Relaxed point defects in HfTiSr3BaO8 (Amm2)

Each is one defect in a periodic cell, named by the atoms that it adds and removes. Nearby atoms may have rearranged, and its site needn't be the most stable one. Unless it was free, the lattice is the bulk crystal's, which may come from another functional.

La in place of one Sr atom (Ba6Hf6LaO48Sr17Ti6, charge +1), loosely relaxed in r2SCAN:
84
Lattice="-11.3422 0 0 -5.6711 8.5184 -6.425 -5.6711 -8.5184 -6.425" pbc="T T T"
Hf -17.01 -0.001 -12.791
Hf -11.34 -0.001 -12.83
Sr -19.848 0.001 -10.985
Sr -14.178 0.003 -10.989
O -17.008 0.004 -10.717
O -11.337 -0.002 -10.672
O -17.018 -2.834 -8.508
O -11.347 -2.589 -8.516
O -13.958 -0.002 -8.474
O -8.66 -0.002 -8.466
O -11.346 2.583 -8.517
O -17.017 2.823 -8.507
O -14.198 -5.703 -8.441
O -8.473 -5.701 -8.442
Ba -14.189 -2.832 -8.363
Ba -8.498 -2.83 -8.365
Ba -14.184 2.828 -8.367
Ba -8.504 2.829 -8.364
O -14.198 5.7 -8.441
O -8.475 5.702 -8.441
Sr -11.338 -5.762 -8.268
Sr -17.01 -5.661 -8.278
Sr -17.032 -0.002 -8.266
La -11.356 0.005 -8.293
Sr -17.01 5.659 -8.276
Sr -11.338 5.761 -8.268
O -12.764 -4.295 -6.483
O -9.92 -4.298 -6.488
O -12.759 4.298 -6.486
O -9.916 4.294 -6.487
O -12.776 -7.056 -6.387
O -9.902 -7.058 -6.391
Ti -14.176 -5.67 -6.433
Ti -8.505 -5.67 -6.433
O -15.583 -4.299 -6.408
O -7.102 -4.293 -6.404
Hf -11.34 -2.843 -6.399
Hf -5.669 -2.835 -6.417
O -15.569 -1.366 -6.446
O -9.919 -1.366 -6.356
O -7.109 -1.367 -6.43
Ti -14.172 -0.002 -6.371
Ti -8.512 -0.001 -6.381
O -15.574 1.361 -6.444
O -9.922 1.36 -6.354
O -7.114 1.369 -6.429
Hf -11.341 2.841 -6.4
Hf -5.669 2.834 -6.414
O -15.577 4.291 -6.409
O -7.097 4.296 -6.407
Ti -14.176 5.67 -6.435
Ti -8.504 5.669 -6.432
O -12.78 7.059 -6.384
O -9.905 7.054 -6.388
O -15.574 -7.063 -6.343
O -7.102 -7.059 -6.343
O -12.761 -1.364 -6.346
O -12.768 1.369 -6.339
O -15.578 7.057 -6.343
O -7.107 7.063 -6.343
Sr -11.337 -5.665 -4.57
Sr -5.667 -5.671 -4.586
Sr -5.673 0 -4.568
Sr -11.34 5.665 -4.571
Sr -5.669 5.669 -4.589
O -14.137 -5.596 -4.495
O -8.546 -5.596 -4.496
Sr -14.179 -2.868 -4.545
Sr -8.508 -2.864 -4.546
O -14.212 -0.009 -4.474
Sr -11.334 -0.001 -4.542
O -8.479 -0.003 -4.474
Sr -14.18 2.868 -4.544
Sr -8.505 2.864 -4.546
O -14.136 5.587 -4.496
O -8.543 5.591 -4.495
O -11.337 -2.887 -4.325
O -5.663 -2.816 -4.319
O -5.661 2.817 -4.316
O -11.333 2.893 -4.326
O -5.675 -0.004 -2.06
O -11.346 -0.002 -2.04
Ba -8.513 -0.001 -1.921
Ba -2.838 0.001 -1.92

La in place of one Sr atom (Ba6Hf6LaO48Sr17Ti6, charge +2, atomic moments summing to 0.9 μB), loosely relaxed in r2SCAN:
84
Lattice="-11.3422 0 0 -5.6711 8.5184 -6.425 -5.6711 -8.5184 -6.425" pbc="T T T"
La -19.85 0.002 -10.979
Sr -14.207 -0.005 -10.992
O -19.887 -2.553 -10.897
O -19.892 2.565 -10.895
O -17.137 -0.008 -10.755
O -11.119 -0.004 -10.756
O -8.487 0.001 -8.661
O -17.006 -2.92 -8.491
O -11.364 -2.916 -8.491
O -14.149 -0.002 -8.462
O -17.011 2.923 -8.489
O -11.365 2.911 -8.487
O -8.469 -5.698 -8.43
O -14.143 -5.649 -8.407
Ba -8.5 -2.872 -8.363
Ba -14.171 -2.835 -8.351
Ba -14.175 2.831 -8.353
Ba -8.504 2.873 -8.36
O -14.147 5.643 -8.404
O -8.474 5.697 -8.431
Sr -17.045 -5.659 -8.286
Sr -11.324 -5.664 -8.286
Sr -17.059 0.004 -8.272
Sr -11.304 0.007 -8.274
Sr -17.037 5.662 -8.287
Sr -11.316 5.668 -8.284
O -15.573 -7.062 -6.471
O -9.894 -1.366 -6.482
O -7.115 -1.367 -6.458
Ti -14.175 0 -6.481
O -9.895 1.366 -6.481
O -7.118 1.372 -6.456
O -15.573 7.063 -6.472
O -12.787 -7.07 -6.43
O -9.908 -7.063 -6.379
Ti -14.173 -5.662 -6.447
Ti -8.505 -5.676 -6.403
O -9.904 -4.306 -6.397
O -7.105 -4.306 -6.354
Hf -11.339 -2.841 -6.398
Hf -5.672 -2.842 -6.399
O -15.576 -1.378 -6.434
O -12.775 -1.379 -6.399
Ti -8.504 0 -6.351
O -15.579 1.376 -6.435
O -12.779 1.383 -6.399
Hf -11.339 2.842 -6.392
Hf -5.673 2.843 -6.398
O -9.905 4.306 -6.386
Ti -14.172 5.662 -6.443
Ti -8.506 5.675 -6.399
O -12.787 7.071 -6.437
O -9.911 7.065 -6.388
O -7.107 -7.07 -6.328
O -15.56 -4.3 -6.306
O -12.79 -4.3 -6.266
O -15.559 4.301 -6.3
O -12.789 4.301 -6.263
O -7.106 4.309 -6.345
O -7.106 7.069 -6.338
Sr -11.326 -5.692 -4.567
Sr -5.649 -5.691 -4.566
Sr -14.193 -2.727 -4.56
Sr -11.366 0.003 -4.579
Sr -5.622 -0.002 -4.58
Sr -14.194 2.717 -4.56
Sr -11.326 5.704 -4.566
Sr -5.646 5.698 -4.565
O -8.55 -5.668 -4.47
Sr -8.516 -2.891 -4.547
O -14.2 0.004 -4.493
O -8.525 0.003 -4.507
Sr -8.515 2.879 -4.548
O -8.552 5.7 -4.47
O -11.252 -2.759 -4.318
O -5.684 -2.76 -4.317
O -11.246 2.744 -4.315
O -5.676 2.749 -4.317
O -11.377 0.003 -2.08
O -5.677 0.004 -2.089
Ba -8.51 -0.002 -1.954
Ba -2.844 0 -1.927
Hf -5.66 0.002 -0.021
Hf -0.012 0 -0.01
